Relaxed structures: R-3m PdCoO2(01-12) on P63/mmc Cd(10-10)

2 cells of PdCoO2(01-12) on 2 of Cd(10-10), with [2-1-10] along [0001]; the film is strained by −1.5% and −2.8% in the plane and +2.1% along its normal. The learned potential PET-MAD placed the film on the substrate, for up to three pairs of terminations. DFT then relaxed up to 6 Å on each side of the interface, with the rest of the substrate held and the rest of the film rigid, and the same atoms of each slab alone.

The interface (20 Cd, 10 Co, 20 O and 10 Pd atoms), relaxed in r2SCAN+rVV10:
60
Lattice="0 5.5486 0 -5.9618 0 0 0 0 38.4" pbc="T T F"
Cd -5.953 4.15 7.428
Cd -2.972 4.15 7.428
Cd -4.468 1.382 7.9
Cd -1.487 1.382 7.9
Cd -4.471 4.161 10.061
Cd -1.49 4.161 10.061
Cd -2.982 1.391 10.715
Cd -0.001 1.391 10.715
Cd -2.981 4.162 12.589
Cd 0 4.162 12.589
Cd -4.471 1.387 13.45
Cd -1.49 1.387 13.45
Cd -4.522 4.167 15.229
Cd -1.503 4.163 15.35
Cd -3.07 1.367 15.953
Cd -0.03 1.42 15.956
Cd -3.033 4.085 17.906
Cd -5.913 4.087 18.242
Cd -1.561 1.298 18.352
Cd -4.642 1.307 18.561
O -2.099 2.695 20.148
O -2.098 5.479 20.154
Co -3.194 1.313 20.765
Pd -0.207 2.705 20.801
Co -3.172 4.087 20.762
Pd -0.207 5.47 20.804
O -4.274 2.706 21.387
O -4.274 5.468 21.388
O -2.622 1.313 22.628
O -2.629 4.087 22.602
Pd -0.759 1.313 23.224
Co -3.73 2.7 23.194
Pd -0.759 4.087 23.198
Co -3.73 5.475 23.194
O -4.834 1.313 23.792
O -4.84 4.088 23.787
O -3.193 2.701 25.015
O -3.193 5.474 25.015
Co -4.3 1.314 25.601
Pd -1.319 2.698 25.599
Co -4.3 4.088 25.601
Pd -1.319 5.472 25.599
O -5.405 2.7 26.185
O -5.405 5.475 26.185
O -3.763 1.313 27.41
O -3.763 4.087 27.41
Pd -1.887 1.313 27.982
Co -4.864 2.7 28.009
Pd -1.887 4.087 27.982
Co -4.864 5.474 28.009
O -0.006 1.313 28.579
O -0.006 4.087 28.579
O -4.353 2.699 29.844
O -4.353 5.473 29.844
Pd -2.425 2.699 30.34
Pd -2.425 5.473 30.34
Co -5.534 1.311 30.376
Co -5.534 4.085 30.376
O -0.579 2.698 30.989
O -0.579 5.472 30.989

The strained slab of R-3m PdCoO2(01-12) alone (10 Co, 20 O and 10 Pd atoms), relaxed in r2SCAN+rVV10:
40
Lattice="0 5.5486 0 -5.9618 0 0 0 0 24" pbc="T T F"
O -2.099 2.702 6.63
O -2.099 5.476 6.63
Co -3.117 1.315 7.229
Co -3.117 4.089 7.229
Pd -0.246 2.702 7.253
Pd -0.246 5.476 7.253
O -4.29 2.702 7.775
O -4.29 5.476 7.775
O -2.671 1.314 9.028
O -2.671 4.089 9.028
Pd -0.797 1.314 9.606
Co -3.779 2.702 9.594
Pd -0.797 4.088 9.606
Co -3.779 5.476 9.594
O -4.886 1.314 10.186
O -4.886 4.089 10.186
O -3.244 2.701 11.418
O -3.244 5.475 11.418
Co -4.348 1.314 12.003
Pd -1.367 2.698 12.001
Co -4.348 4.089 12.003
Pd -1.367 5.473 12.001
O -5.453 2.701 12.588
O -5.453 5.475 12.588
O -3.811 1.313 13.813
O -3.811 4.088 13.813
Pd -1.935 1.313 14.384
Co -4.912 2.7 14.412
Pd -1.935 4.088 14.384
Co -4.912 5.474 14.412
O -0.054 1.313 14.982
O -0.054 4.088 14.982
O -4.401 2.699 16.247
O -4.401 5.473 16.247
Pd -2.473 2.7 16.743
Pd -2.473 5.474 16.743
Co -5.582 1.312 16.778
Co -5.582 4.086 16.778
O -0.627 2.699 17.392
O -0.627 5.473 17.392
